Relaxed structures from a DFT study of interstitial H in amorphous In-Ga-Sn oxide (In:Ga:Sn = 4:1:1)

They can include metastable forms and reference structures, such as a clean host or a free molecule. Learned potentials proposed many of the starting structures, and made any amorphous part.

A periodic cell (Ga10HIn40O95Sn10, charge +1), relaxed in r2SCAN:
156
Lattice="12.5766 0 0 0 12.5766 0 0 0 12.5766" pbc="T T T"
O 0.894 5.573 0.025
O 3.477 4.125 0.212
Sn 1.145 0.51 0.656
O 0.912 2.745 0.725
In 10.248 5.441 0.818
O 8.779 7.239 0.838
O 10.832 10.009 0.787
O 10.438 3.343 1.112
Ga 4.557 7.53 1.092
Ga 0.841 7.168 1.199
O 6.297 8.289 1.2
In 2.182 9.932 1.181
O 11.724 0.745 1.28
O 3 0.837 1.274
O 8.329 1.556 1.264
O 5.405 1.922 1.285
O 7.367 4.597 1.254
O 11.55 6.997 1.257
In 5.312 4.021 1.45
O 5.413 11.451 1.364
Sn 1.886 4.376 1.525
In 10.165 8.415 1.923
Sn 7.667 12.252 1.885
O 2.324 6.298 2.045
O 5.145 6.099 2.137
O 3.926 9.04 2.119
O 1.105 11.489 2.059
Ga 5.88 9.845 2.174
In 11.393 11.371 2.203
In 7.382 6.543 2.272
O 7.759 10.28 2.325
O 0.938 8.627 2.389
In 11.901 2.562 2.472
In 8.63 3.242 2.558
In 4.518 0.528 2.673
O 3.413 3.813 2.767
O 9.395 5.22 2.807
O 9.433 12.127 2.944
O 0.319 4.446 2.963
O 8.769 7.931 3.415
O 6.515 0.184 3.525
O 0.891 1.634 3.548
O 10.9 9.56 3.575
In 3.641 6.283 3.725
O 6.93 3.122 3.841
O 10.178 2.295 3.89
O 5.692 10.137 4.037
O 3.43 11.88 4.091
O 11.816 12.024 4.143
In 1.304 12.138 4.11
In 8.8 9.923 4.245
H 6.006 11.06 4.156
In 0.092 8.612 4.306
O 7.065 6.283 4.374
In 3.657 9.768 4.504
Ga 3.511 3.378 4.561
In 9.462 6.283 4.569
Sn 10.127 0.344 4.696
O 11.591 6.709 4.71
O 4.277 1.729 4.767
O 4.433 7.869 4.824
O 4.622 4.826 4.914
Sn 0.383 5.228 4.902
O 1.597 10.013 4.911
O 1.931 6.519 4.956
Sn 6.627 4.541 5.236
In 6.519 1.447 5.277
O 1.897 3.805 5.37
In 0.518 2.281 5.484
O 8.75 4.446 5.75
O 9.321 11.384 5.732
O 11.588 3.888 5.768
In 6.229 7.722 5.806
O 7.636 9.226 5.793
O 8.651 1.385 5.888
Ga 9.879 2.924 5.998
O 1.473 0.447 6.113
In 3.656 0.155 6.232
O 11.316 1.279 6.162
O 9.303 7.093 6.446
O 0.23 8.412 6.44
O 6.233 3.143 6.611
O 3.466 10.627 6.675
O 5.723 0.154 6.769
O 6.457 5.78 6.973
O 0.414 5.652 7.101
In 2.446 6.231 7.086
In 11.331 7.203 7.113
Sn 1.642 9.653 7.094
O 0.116 10.931 7.346
O 2.971 8.161 7.42
In 8.671 12.396 7.53
Sn 12.529 0.402 7.624
O 3.513 4.53 7.596
In 8.58 5.5 7.702
In 8.351 8.951 7.713
O 0.629 2.458 7.835
O 6.102 8.533 7.811
O 9.889 3.08 7.988
O 10.437 8.862 8.132
In 11.833 4.119 8.168
Sn 5.529 4.291 8.186
O 3.208 0.687 8.302
In 4.464 9.724 8.301
O 10.674 12.286 8.271
Ga 11.19 10.472 8.391
In 2.75 2.737 8.484
O 10.541 5.811 8.512
O 7.621 1.083 8.836
O 8.32 10.756 8.805
In 5.459 0.685 8.882
O 8.156 7.223 9.006
O 4.861 2.663 9.058
O 7.513 4.242 9.11
Ga 8.523 2.637 9.228
O 2.124 9.912 9.29
O 0.6 0.099 9.448
O 5.073 5.611 9.632
O 4.682 11.384 9.602
In 6.137 7.4 9.674
O 4.505 8.585 10.018
O 12.461 4.482 10.129
O 2.064 6.708 10.096
In 2.465 11.92 10.081
In 9.864 7.031 10.231
O 11.532 10.512 10.164
O 2.553 3.562 10.384
O 11.843 7.426 10.693
Ga 0.469 6.064 10.83
Sn 2.725 8.557 10.843
Ga 11.821 12.309 10.768
In 8.671 10.853 10.923
In 3.547 5.33 11.003
O 11.704 1.646 11.066
O 8.562 2.584 11.114
In 0.74 2.859 11.125
O 5.22 0.73 11.194
O 9.355 8.82 11.319
O 2.157 1.076 11.391
O 9.531 5.348 11.444
O 6.865 9.707 11.355
In 7.525 4.736 11.49
O 6.849 6.747 11.515
O 10.043 12.302 11.461
In 11.789 9.258 11.723
In 5.367 11.168 11.743
O 5.863 3.539 11.826
O 3.273 10.36 11.916
O 0.532 11.603 11.998
In 6.88 1.664 12.146
O 3.692 7.18 12.147
In 3.865 2.045 12.174
Ga 7.681 8.248 12.239
O 1.212 8.563 12.326
In 10.09 1.631 12.395
O 7.454 12.143 12.387

A periodic cell (Ga10HIn40O95Sn10, charge +1), relaxed in HSE06:
156
Lattice="12.5766 0 0 0 12.5766 0 0 0 12.5766" pbc="T T T"
O 0.9 5.569 0.037
O 3.473 4.096 0.181
Sn 1.139 0.482 0.64
O 0.936 2.736 0.719
In 10.238 5.435 0.83
O 8.768 7.253 0.839
O 10.864 9.983 0.786
O 10.449 3.341 1.107
Ga 4.572 7.542 1.097
Ga 0.836 7.149 1.219
O 6.304 8.303 1.215
In 2.198 9.903 1.218
O 11.746 0.737 1.272
O 2.982 0.796 1.286
O 8.322 1.587 1.268
O 5.379 1.932 1.29
O 7.354 4.617 1.28
O 11.548 6.96 1.299
In 5.306 4.035 1.424
O 5.404 11.452 1.379
Sn 1.896 4.366 1.52
In 10.175 8.401 1.912
Sn 7.677 12.275 1.902
O 1.1 11.465 2.047
O 5.14 6.105 2.135
O 2.319 6.274 2.064
O 3.932 9.024 2.149
Ga 5.892 9.859 2.189
In 11.383 11.372 2.19
In 7.387 6.549 2.281
O 0.944 8.602 2.406
O 7.759 10.313 2.376
In 11.907 2.552 2.459
In 8.633 3.243 2.568
In 4.515 0.523 2.682
O 3.419 3.785 2.735
O 9.396 5.208 2.808
O 9.456 12.177 2.903
O 0.338 4.417 2.962
O 8.789 7.913 3.41
O 6.512 0.203 3.52
O 0.863 1.614 3.555
O 10.887 9.554 3.562
In 3.652 6.299 3.727
O 10.189 2.29 3.881
O 6.961 3.118 3.869
O 5.687 10.153 4.05
O 3.411 11.876 4.096
O 11.807 12.001 4.133
In 1.289 12.134 4.094
H 6.001 11.071 4.164
In 0.07 8.616 4.299
In 8.804 9.891 4.258
O 7.066 6.285 4.378
Ga 3.514 3.376 4.532
In 3.665 9.772 4.519
In 9.482 6.271 4.561
Sn 10.131 0.349 4.676
O 4.271 1.724 4.749
O 11.613 6.691 4.683
O 4.435 7.875 4.845
O 4.633 4.818 4.873
Sn 0.39 5.213 4.887
O 1.604 9.993 4.908
O 1.948 6.478 4.965
Sn 6.633 4.547 5.232
In 6.518 1.457 5.28
O 1.899 3.785 5.347
In 0.514 2.279 5.479
O 9.287 11.402 5.688
O 11.6 3.881 5.754
O 8.75 4.444 5.758
In 6.227 7.713 5.823
O 7.662 9.178 5.808
O 8.661 1.385 5.882
Ga 9.884 2.924 6
O 1.462 0.439 6.101
O 11.322 1.266 6.148
In 3.643 0.153 6.219
O 9.34 7.06 6.432
O 0.203 8.422 6.421
O 6.218 3.159 6.598
O 3.458 10.619 6.688
O 5.691 0.181 6.758
O 6.453 5.781 6.971
O 0.407 5.65 7.096
In 2.437 6.219 7.068
In 11.332 7.199 7.115
Sn 1.64 9.638 7.063
O 2.927 8.148 7.437
O 0.154 10.924 7.377
In 8.694 12.401 7.517
Sn 12.534 0.401 7.604
O 3.517 4.54 7.588
In 8.591 5.508 7.696
In 8.343 8.967 7.737
O 0.624 2.46 7.821
O 6.08 8.546 7.813
O 9.905 3.083 7.988
O 10.433 8.876 8.097
In 11.836 4.127 8.18
Sn 5.53 4.287 8.178
O 10.688 12.269 8.228
O 3.193 0.709 8.28
In 4.433 9.723 8.33
Ga 11.206 10.466 8.386
In 2.746 2.754 8.473
O 10.543 5.825 8.527
O 7.62 1.092 8.794
O 8.323 10.775 8.801
In 5.458 0.694 8.869
O 4.855 2.662 9.036
O 8.157 7.23 8.99
O 7.515 4.247 9.084
Ga 8.517 2.643 9.216
O 2.161 9.922 9.324
O 0.582 0.114 9.432
O 5.065 5.589 9.633
In 6.126 7.371 9.641
O 4.663 11.409 9.604
O 4.514 8.567 10.021
In 2.465 11.958 10.006
O 12.447 4.496 10.144
O 2.056 6.731 10.141
In 9.853 7.043 10.247
O 11.511 10.518 10.162
O 2.507 3.589 10.344
Ga 0.457 6.079 10.85
O 11.819 7.438 10.75
Ga 11.813 12.32 10.761
Sn 2.753 8.565 10.879
In 8.663 10.861 10.927
In 3.525 5.328 10.993
O 11.72 1.648 11.095
O 8.56 2.574 11.099
In 0.738 2.876 11.138
O 5.229 0.736 11.212
O 9.31 8.829 11.299
O 2.164 1.058 11.389
O 6.86 9.764 11.4
O 10.028 12.32 11.437
In 7.526 4.757 11.506
O 9.515 5.367 11.464
O 6.859 6.767 11.483
In 11.856 9.301 11.72
O 5.905 3.55 11.845
In 5.349 11.186 11.768
O 3.309 10.305 11.979
O 0.51 11.596 11.986
In 6.882 1.676 12.159
In 3.852 1.992 12.231
O 3.71 7.168 12.157
Ga 7.67 8.264 12.229
O 1.227 8.561 12.348
In 10.082 1.642 12.384
O 7.464 12.174 12.433

A periodic cell (Ga10HIn40O95Sn10, charge -1), relaxed in r2SCAN:
156
Lattice="12.5766 0 0 0 12.5766 0 0 0 12.5766" pbc="T T T"
O 0.858 5.565 0.005
O 3.45 4.161 0.196
H 8.365 11.571 0.474
Sn 1.095 0.444 0.666
O 0.898 2.756 0.719
In 10.246 5.416 0.811
O 8.818 7.243 0.826
O 10.861 9.965 0.824
Ga 4.622 7.585 1.04
O 8.212 1.527 1.118
O 10.397 3.298 1.077
O 5.332 1.935 1.219
O 7.365 4.618 1.213
Ga 0.83 7.171 1.167
O 6.361 8.304 1.223
In 2.195 9.911 1.161
O 11.715 0.726 1.282
O 2.955 0.76 1.321
O 11.56 6.93 1.327
O 5.644 11.419 1.347
In 5.316 4.038 1.387
Sn 1.849 4.386 1.509
O 2.293 6.29 2.014
In 10.205 8.385 1.953
Sn 7.762 12.186 1.968
O 5.136 6.117 2.094
O 3.89 9.011 2.078
O 1.102 11.441 2.064
In 11.412 11.341 2.227
In 7.406 6.55 2.253
Ga 6.002 9.812 2.329
In 11.887 2.541 2.446
O 0.923 8.621 2.357
In 8.585 3.197 2.482
In 4.595 0.469 2.632
O 7.82 10.241 2.595
O 3.395 3.807 2.719
O 9.374 5.176 2.787
O 0.281 4.425 2.942
O 9.524 12.177 2.99
O 8.83 7.884 3.436
O 6.584 0.311 3.469
O 0.904 1.63 3.53
O 10.958 9.541 3.603
In 3.635 6.285 3.66
O 6.921 3.181 3.801
O 10.194 2.307 3.865
O 5.672 9.598 4.111
O 3.502 11.831 4.054
In 1.377 12.128 4.09
O 11.892 12.017 4.153
O 7.005 6.347 4.34
In 0.161 8.562 4.293
In 8.925 9.893 4.338
Ga 3.518 3.348 4.5
In 3.672 9.694 4.481
In 9.478 6.24 4.556
Sn 10.214 0.357 4.715
O 4.278 1.707 4.739
O 11.579 6.696 4.702
O 1.843 6.544 4.82
O 4.593 4.814 4.859
Sn 0.358 5.207 4.87
O 1.631 9.999 4.893
O 4.162 7.668 5.145
Sn 6.6 4.597 5.206
In 6.538 1.461 5.259
O 1.913 3.82 5.319
In 0.567 2.271 5.47
In 6.18 7.955 5.579
O 8.746 4.462 5.708
O 8.695 1.392 5.837
O 11.595 3.88 5.751
O 7.733 9.262 5.841
O 9.466 11.39 5.779
Ga 9.876 2.949 5.952
O 1.529 0.441 6.1
In 3.715 0.133 6.231
O 11.377 1.289 6.163
O 9.338 7.081 6.43
O 0.244 8.429 6.418
O 6.234 3.157 6.543
O 3.458 10.614 6.668
O 5.754 0.175 6.774
In 2.564 6.279 6.871
O 0.476 5.658 7.039
O 6.479 5.77 6.955
In 11.368 7.197 7.085
Sn 1.633 9.674 7.117
O 0.097 10.945 7.317
In 8.707 12.415 7.492
Sn 0 0.408 7.628
O 3.536 4.562 7.563
O 2.88 8.161 7.569
In 8.592 5.514 7.673
In 8.373 8.889 7.723
O 0.673 2.471 7.811
O 6.106 8.506 7.751
O 9.922 3.13 7.935
In 11.879 4.145 8.118
Sn 5.563 4.31 8.142
O 10.474 8.838 8.121
O 3.229 0.711 8.292
In 4.478 9.689 8.254
Ga 11.133 10.498 8.347
O 10.705 12.345 8.288
In 2.804 2.762 8.472
O 10.575 5.827 8.498
O 7.651 1.195 8.637
O 8.433 10.734 8.713
In 5.55 0.673 8.942
O 4.919 2.67 9.002
O 8.168 7.205 9.014
O 7.54 4.271 9.083
Ga 8.562 2.675 9.18
O 2.124 9.973 9.312
O 0.646 0.109 9.45
O 4.703 11.366 9.508
O 5.082 5.612 9.611
In 6.143 7.399 9.658
O 4.53 8.61 10.009
In 2.573 12.006 10.046
O 12.482 4.499 10.092
O 2.077 6.714 10.125
O 11.555 10.526 10.097
In 9.901 7.06 10.221
O 2.552 3.521 10.395
O 11.862 7.462 10.726
Ga 11.814 12.313 10.731
Ga 0.471 6.083 10.815
Sn 2.736 8.579 10.814
In 8.591 10.906 10.83
O 11.639 1.656 11.018
In 3.554 5.328 10.972
O 8.532 2.619 11.054
In 0.686 2.856 11.112
O 7.084 12.376 11.112
O 4.78 0.764 11.16
O 9.371 8.852 11.274
O 9.566 5.361 11.425
O 6.87 9.671 11.383
O 10.042 12.272 11.442
O 1.977 1.065 11.455
In 7.556 4.73 11.451
O 6.877 6.746 11.5
In 5.372 11.171 11.635
In 11.813 9.351 11.705
O 5.861 3.583 11.781
O 3.287 10.387 11.897
In 6.715 1.642 12.001
O 0.417 11.531 12.035
O 3.73 7.197 12.118
Ga 7.731 8.249 12.217
In 10 1.604 12.33
In 3.671 2.067 12.264
O 1.226 8.567 12.308

A periodic cell (Ga10HIn40O95Sn10, charge -1), relaxed in HSE06:
156
Lattice="12.5766 0 0 0 12.5766 0 0 0 12.5766" pbc="T T T"
O 0.862 5.571 0.025
O 3.454 4.151 0.218
H 8.124 11.772 0.391
Sn 1.099 0.409 0.657
O 0.93 2.775 0.718
In 10.203 5.427 0.812
O 8.756 7.273 0.802
O 10.861 9.965 0.775
O 8.19 1.608 1.107
O 10.405 3.317 1.076
Ga 4.586 7.595 1.109
O 7.349 4.663 1.228
Ga 0.794 7.147 1.182
In 2.176 9.87 1.189
O 11.756 0.732 1.266
O 5.311 1.963 1.282
O 11.513 6.932 1.308
O 6.321 8.31 1.254
O 2.916 0.766 1.385
In 5.32 4.052 1.403
O 5.612 11.443 1.403
Sn 1.857 4.395 1.532
In 10.156 8.404 1.889
O 1.094 11.416 2.049
Sn 7.767 12.273 1.987
O 5.119 6.114 2.127
O 2.26 6.288 2.063
O 3.806 8.971 2.159
In 11.395 11.348 2.183
In 7.386 6.571 2.27
O 0.86 8.606 2.346
Ga 6.104 9.854 2.31
In 11.9 2.547 2.426
In 8.583 3.229 2.498
O 7.911 10.305 2.542
In 4.594 0.478 2.67
O 3.39 3.827 2.749
O 9.361 5.193 2.781
O 9.563 12.302 2.894
O 0.299 4.41 2.952
O 8.823 7.881 3.409
O 6.597 0.34 3.49
O 0.867 1.62 3.543
O 10.91 9.55 3.543
In 3.629 6.264 3.697
O 10.223 2.337 3.847
O 6.945 3.206 3.831
O 5.736 9.665 4.078
O 3.484 11.83 4.057
O 11.884 11.979 4.119
In 1.367 12.141 4.062
In 0.083 8.582 4.25
In 3.706 9.698 4.348
In 8.919 9.877 4.321
O 7.001 6.364 4.372
Ga 3.528 3.34 4.524
In 9.494 6.251 4.54
O 11.606 6.67 4.649
Sn 10.239 0.387 4.663
O 4.279 1.694 4.758
O 1.653 9.954 4.837
O 4.601 4.806 4.889
Sn 0.371 5.193 4.867
O 1.894 6.467 4.91
O 4.191 7.736 5.054
Sn 6.604 4.613 5.23
In 6.552 1.458 5.294
O 1.912 3.792 5.332
In 0.564 2.265 5.477
In 6.169 8.021 5.547
O 11.618 3.874 5.747
O 8.755 4.472 5.712
O 9.432 11.425 5.673
O 8.732 1.408 5.8
O 7.787 9.217 5.841
Ga 9.891 2.963 5.946
O 1.523 0.421 6.07
O 11.399 1.257 6.149
In 3.716 0.108 6.264
O 0.167 8.456 6.345
O 9.39 7.052 6.413
O 6.246 3.146 6.534
O 3.47 10.581 6.673
O 5.742 0.179 6.803
Sn 1.67 9.608 6.946
O 6.471 5.717 7.015
In 2.531 6.179 6.954
O 0.447 5.657 7.072
In 11.371 7.186 7.101
O 0.237 10.909 7.386
In 8.794 12.399 7.442
O 2.826 8.103 7.548
Sn 0.05 0.391 7.612
O 3.547 4.48 7.6
In 8.603 5.517 7.661
O 6.058 8.525 7.707
In 8.375 8.918 7.738
O 0.67 2.452 7.821
O 9.964 3.144 7.929
In 11.888 4.139 8.146
O 10.482 8.858 8.087
Sn 5.586 4.21 8.164
O 10.763 12.263 8.203
O 3.11 0.67 8.273
In 4.422 9.685 8.314
Ga 11.259 10.453 8.351
O 7.759 1.222 8.525
In 2.827 2.698 8.522
O 10.571 5.835 8.525
O 8.347 10.768 8.678
In 5.743 0.581 9.005
O 4.966 2.536 8.992
O 8.169 7.213 8.959
O 7.558 4.259 9.077
Ga 8.605 2.686 9.172
O 2.215 9.934 9.403
O 0.594 0.093 9.465
In 6.118 7.287 9.508
O 4.67 11.393 9.547
O 5.072 5.513 9.622
O 4.584 8.545 10.014
In 2.537 11.999 9.985
O 12.509 4.504 10.111
O 11.478 10.532 10.13
O 2.099 6.708 10.174
In 9.881 7.075 10.228
O 2.56 3.496 10.413
Ga 0.472 6.101 10.837
O 11.845 7.47 10.751
In 8.559 10.951 10.785
Ga 11.777 12.321 10.754
Sn 2.806 8.565 10.872
O 7.031 12.48 10.862
O 11.645 1.664 11.047
O 8.536 2.629 11.038
In 3.547 5.311 11.001
In 0.695 2.857 11.136
O 9.265 8.853 11.189
O 4.784 0.748 11.333
O 9.532 5.385 11.435
O 6.864 6.785 11.402
O 9.991 12.314 11.441
O 1.981 1.03 11.468
In 7.535 4.763 11.453
O 6.894 9.847 11.582
In 11.906 9.374 11.705
In 5.335 11.234 11.696
O 5.887 3.592 11.811
In 6.704 1.658 12.006
O 3.347 10.293 12.005
O 0.392 11.512 12.031
O 3.748 7.174 12.163
Ga 7.681 8.274 12.165
In 9.984 1.655 12.317
O 1.242 8.542 12.321
In 3.635 2.043 12.363

A periodic cell (Ga10HIn40O95Sn10, charge +1), relaxed in r2SCAN:
156
Lattice="12.5766 0 0 0 12.5766 0 0 0 12.5766" pbc="T T T"
O 0.858 5.554 0.021
O 3.456 4.127 0.221
Sn 1.144 0.551 0.723
O 0.889 2.742 0.749
In 10.203 5.448 0.815
O 8.725 7.241 0.833
O 10.783 10.029 0.797
O 10.414 3.359 1.139
O 11.502 7.047 1.131
Ga 4.486 7.561 1.1
In 2.105 9.957 1.112
Ga 0.817 7.173 1.156
O 6.242 8.289 1.163
O 3.003 0.859 1.332
O 8.364 1.544 1.311
O 5.411 1.929 1.3
O 7.324 4.617 1.261
O 11.684 0.74 1.354
O 5.429 11.422 1.417
In 5.28 4.03 1.473
Sn 1.863 4.389 1.525
In 10.12 8.417 1.915
Sn 7.635 12.268 1.902
O 2.288 6.314 2.03
O 3.79 9.031 2.096
O 1.106 11.501 2.106
O 5.099 6.125 2.15
Ga 5.939 9.816 2.229
O 7.808 10.278 2.205
In 11.431 11.33 2.229
In 7.325 6.564 2.276
O 0.838 8.644 2.327
In 11.889 2.591 2.485
In 8.586 3.275 2.566
In 4.54 0.503 2.703
O 3.383 3.831 2.776
O 9.355 5.255 2.812
O 0.286 4.46 2.962
O 9.363 12.044 3.117
O 8.71 7.961 3.406
O 6.538 0.279 3.503
O 0.85 1.624 3.58
O 10.889 9.54 3.579
In 3.597 6.285 3.73
O 10.159 2.34 3.927
O 6.922 3.188 3.879
O 5.749 9.691 4.028
In 8.781 9.992 4.128
O 3.465 11.848 4.108
In 1.336 12.119 4.14
O 11.835 11.987 4.178
In 0.114 8.555 4.277
O 7.012 6.362 4.409
In 3.684 9.718 4.381
Ga 3.494 3.364 4.563
In 9.408 6.323 4.577
Sn 10.207 0.426 4.682
O 11.536 6.691 4.703
O 4.256 1.719 4.776
O 4.578 4.823 4.921
Sn 0.326 5.214 4.91
O 1.832 6.537 4.902
O 1.616 9.98 4.88
O 4.213 7.768 5.05
In 6.509 1.454 5.282
Sn 6.574 4.608 5.279
O 1.878 3.823 5.364
In 0.542 2.27 5.526
In 6.215 8.101 5.509
O 11.575 3.858 5.807
O 8.739 4.46 5.766
O 7.771 9.454 5.801
O 8.685 1.256 5.915
O 9.703 11.311 5.854
Ga 9.852 2.941 6.039
H 10.573 10.899 5.982
O 1.499 0.43 6.134
In 3.687 0.111 6.244
O 11.35 1.251 6.206
O 9.275 7.148 6.449
O 0.166 8.451 6.402
O 6.248 3.127 6.606
O 3.459 10.597 6.674
O 5.733 0.171 6.795
O 6.44 5.738 7.046
In 2.49 6.214 6.992
O 0.41 5.662 7.09
In 11.316 7.209 7.117
Sn 1.645 9.631 7.052
O 0.113 10.921 7.353
O 2.875 8.124 7.536
O 3.516 4.504 7.581
Sn 0.011 0.392 7.679
In 8.527 5.543 7.687
O 6.116 8.565 7.685
In 8.356 8.975 7.714
In 8.774 12.473 7.676
O 0.645 2.443 7.857
O 9.897 3.018 8.006
O 10.449 8.886 8.147
In 11.833 4.12 8.159
Sn 5.533 4.263 8.195
O 3.213 0.671 8.32
In 4.468 9.72 8.284
O 10.745 12.278 8.378
In 2.77 2.725 8.498
O 10.502 5.788 8.479
Ga 11.262 10.446 8.507
O 8.354 10.785 8.826
In 5.467 0.67 8.9
O 7.626 1.121 8.897
O 8.147 7.261 8.992
O 4.872 2.646 9.083
O 7.53 4.258 9.157
Ga 8.536 2.674 9.285
O 2.136 9.93 9.297
O 0.636 0.077 9.507
O 5.062 5.573 9.647
In 6.111 7.357 9.555
O 4.72 11.368 9.61
O 4.52 8.564 9.987
O 12.431 4.445 10.129
O 2.05 6.685 10.106
In 2.513 11.909 10.12
In 9.83 6.99 10.223
O 11.641 10.471 10.254
O 2.54 3.572 10.38
O 11.819 7.375 10.629
Ga 0.457 6.031 10.812
Sn 2.715 8.547 10.796
Ga 11.865 12.278 10.846
In 3.533 5.334 11.011
In 8.671 10.856 10.968
O 11.729 1.613 11.137
In 0.751 2.836 11.123
O 5.213 0.718 11.22
O 8.574 2.584 11.165
O 9.37 8.801 11.317
O 2.171 1.085 11.431
O 9.493 5.331 11.446
O 6.836 6.766 11.436
O 6.884 9.738 11.371
In 7.474 4.757 11.482
O 10.06 12.285 11.476
O 5.842 3.532 11.837
In 11.687 9.127 11.763
In 5.371 11.166 11.774
O 3.272 10.369 11.888
O 3.668 7.191 12.132
O 0.562 11.625 12.105
In 6.878 1.675 12.163
In 3.874 2.042 12.206
Ga 7.634 8.241 12.22
O 1.182 8.551 12.282
In 10.092 1.616 12.431
O 7.449 12.175 12.404

A periodic cell (Ga10HIn40O95Sn10, charge +1), relaxed in HSE06:
156
Lattice="12.5766 0 0 0 12.5766 0 0 0 12.5766" pbc="T T T"
O 0.866 5.548 0.027
O 3.452 4.101 0.193
Sn 1.14 0.546 0.716
O 0.91 2.733 0.747
In 10.183 5.438 0.826
O 8.707 7.258 0.835
O 10.82 10.005 0.8
O 10.423 3.358 1.138
Ga 4.483 7.579 1.113
In 2.091 9.941 1.123
O 11.492 7.005 1.168
Ga 0.807 7.156 1.166
O 6.236 8.304 1.178
O 11.697 0.736 1.349
O 2.992 0.821 1.345
O 8.368 1.572 1.322
O 5.393 1.942 1.315
O 7.306 4.639 1.297
In 5.272 4.048 1.448
O 5.428 11.421 1.429
Sn 1.87 4.382 1.519
In 10.128 8.403 1.902
Sn 7.657 12.294 1.925
O 2.274 6.292 2.047
O 5.087 6.135 2.148
O 3.757 9.022 2.114
O 1.091 11.488 2.094
Ga 5.971 9.835 2.238
O 7.819 10.309 2.245
In 11.419 11.337 2.224
In 7.32 6.573 2.287
O 0.828 8.622 2.334
In 11.89 2.585 2.479
In 8.585 3.279 2.58
In 4.543 0.495 2.714
O 3.386 3.816 2.751
O 9.354 5.245 2.817
O 0.305 4.429 2.966
O 9.385 12.072 3.103
O 8.728 7.945 3.396
O 6.542 0.299 3.499
O 0.822 1.604 3.584
O 10.873 9.538 3.563
In 3.599 6.28 3.734
O 10.171 2.334 3.926
O 6.96 3.183 3.92
O 5.742 9.696 4.028
In 8.795 9.969 4.131
O 3.449 11.84 4.105
In 1.325 12.117 4.124
O 11.829 11.967 4.175
In 0.082 8.555 4.261
In 3.679 9.71 4.333
O 7.008 6.369 4.419
Ga 3.497 3.356 4.54
In 9.423 6.317 4.57
Sn 10.219 0.43 4.68
O 11.555 6.668 4.671
O 4.254 1.709 4.756
O 4.592 4.807 4.888
Sn 0.332 5.196 4.902
O 1.853 6.485 4.925
O 1.62 9.959 4.859
O 4.212 7.779 5.024
In 6.506 1.466 5.289
O 1.879 3.795 5.347
Sn 6.577 4.616 5.284
In 0.538 2.262 5.522
In 6.196 8.116 5.512
O 11.585 3.848 5.801
O 8.74 4.463 5.779
O 7.791 9.406 5.794
O 9.679 11.318 5.832
O 8.702 1.259 5.918
Ga 9.853 2.944 6.04
H 10.541 10.903 5.975
O 1.496 0.421 6.12
In 3.678 0.101 6.236
O 11.365 1.232 6.2
O 9.309 7.126 6.436
O 0.138 8.458 6.37
O 6.233 3.142 6.601
O 3.445 10.594 6.69
O 5.707 0.196 6.787
In 2.465 6.201 7
Sn 1.646 9.615 6.987
O 0.392 5.658 7.09
O 6.441 5.731 7.057
In 11.316 7.208 7.121
O 0.163 10.91 7.379
O 2.828 8.114 7.529
O 3.519 4.514 7.581
Sn 0.031 0.387 7.665
In 8.531 5.556 7.68
O 6.092 8.591 7.681
In 8.351 8.999 7.721
In 8.8 12.489 7.684
O 0.644 2.44 7.846
O 9.907 3.017 8.007
O 10.45 8.906 8.113
In 11.83 4.12 8.167
Sn 5.532 4.261 8.194
O 3.208 0.69 8.302
In 4.429 9.726 8.315
O 10.769 12.26 8.339
In 2.77 2.735 8.492
O 10.497 5.797 8.49
Ga 11.291 10.44 8.5
O 8.363 10.803 8.827
In 5.459 0.679 8.889
O 7.623 1.131 8.866
O 8.147 7.279 8.97
O 4.87 2.649 9.075
O 7.536 4.265 9.149
Ga 8.532 2.68 9.28
O 2.18 9.931 9.341
O 0.633 0.087 9.496
In 6.101 7.341 9.514
O 4.706 11.392 9.622
O 5.065 5.557 9.657
O 4.523 8.54 9.982
O 12.41 4.448 10.139
O 2.04 6.705 10.14
In 2.507 11.922 10.097
In 9.807 6.988 10.233
O 11.648 10.477 10.25
O 2.489 3.62 10.331
O 11.787 7.36 10.67
Ga 0.447 6.031 10.821
Sn 2.733 8.556 10.826
Ga 11.873 12.286 10.843
In 3.514 5.339 11.001
In 8.671 10.868 10.971
In 0.758 2.848 11.129
O 5.234 0.722 11.248
O 11.752 1.613 11.165
O 8.581 2.564 11.154
O 9.356 8.811 11.304
O 2.192 1.093 11.427
O 6.853 6.792 11.395
O 6.892 9.788 11.416
In 7.462 4.782 11.476
O 9.465 5.346 11.467
O 10.063 12.294 11.458
In 11.698 9.136 11.746
In 5.36 11.182 11.8
O 5.884 3.539 11.862
O 3.295 10.334 11.933
O 3.677 7.187 12.144
O 0.577 11.642 12.089
In 6.89 1.686 12.182
Ga 7.626 8.255 12.212
In 3.876 1.992 12.267
O 1.175 8.549 12.293
In 10.094 1.625 12.422
O 7.473 12.202 12.453
